Relaxed crystal structures

Ra2MgTeO6 (Fm-3m), relaxed in r2SCAN:
{"group": "Fm-3m", "cell": {"a": 8.277}, "sites": [["Ra", "8c", 0.25, 0.25, 0.25], ["Mg", "4a", 0, 0, 0], ["Te", "4b", 0.5, 0.5, 0.5], ["O", "24e", 0.264, 0, 0]]}

Ba2MgPoO6 (Fm-3m), relaxed in r2SCAN:
{"group": "Fm-3m", "cell": {"a": 8.296}, "sites": [["Ba", "8c", 0.25, 0.25, 0.25], ["Mg", "4a", 0, 0, 0], ["Po", "4b", 0.5, 0.5, 0.5], ["O", "24e", 0.2539, 0, 0]]}

La2MgZrO6 (Fm-3m), relaxed in r2SCAN:
{"group": "Fm-3m", "cell": {"a": 8.044}, "sites": [["La", "8c", 0.25, 0.25, 0.25], ["Mg", "4a", 0, 0, 0], ["Zr", "4b", 0.5, 0.5, 0.5], ["O", "24e", 0.2464, 0, 0]]}

Ba2MgPuO6 (Fm-3m), relaxed in r2SCAN:
{"group": "Fm-3m", "cell": {"a": 8.344}, "sites": [["Ba", "8c", 0.25, 0.25, 0.25], ["Mg", "4a", 0, 0, 0], ["Pu", "4b", 0.5, 0.5, 0.5], ["O", "24e", 0.2528, 0, 0]]}

Ra2MgTeO6 (R-3m), relaxed in r2SCAN:
{"group": "R-3m", "cell": {"a": 5.928, "c": 28.969}, "sites": [["Ra", "6c", 0, 0, 0.1276], ["Ra", "6c", 0, 0, 0.2823], ["Mg", "6c", 0, 0, 0.4041], ["Te", "3a", 0, 0, 0], ["Te", "3b", 0, 0, 0.5], ["O", "18h", 0.1489, 0.8511, 0.4592], ["O", "18h", 0.1552, 0.8448, 0.0384]]}

Ra2MgTeO6 (P63mc), relaxed in r2SCAN:
{"group": "P6_3mc", "cell": {"a": 5.917, "c": 9.749}, "sites": [["Ra", "2a", 0, 0, 0.01], ["Ra", "2b", "1/3", "2/3", 0.2714], ["Mg", "2b", "1/3", "2/3", 0.9202], ["Te", "2b", "1/3", "2/3", 0.6389], ["O", "6c", 0.1844, 0.8156, 0.7604], ["O", "6c", 0.4896, 0.5104, 0.5247]]}
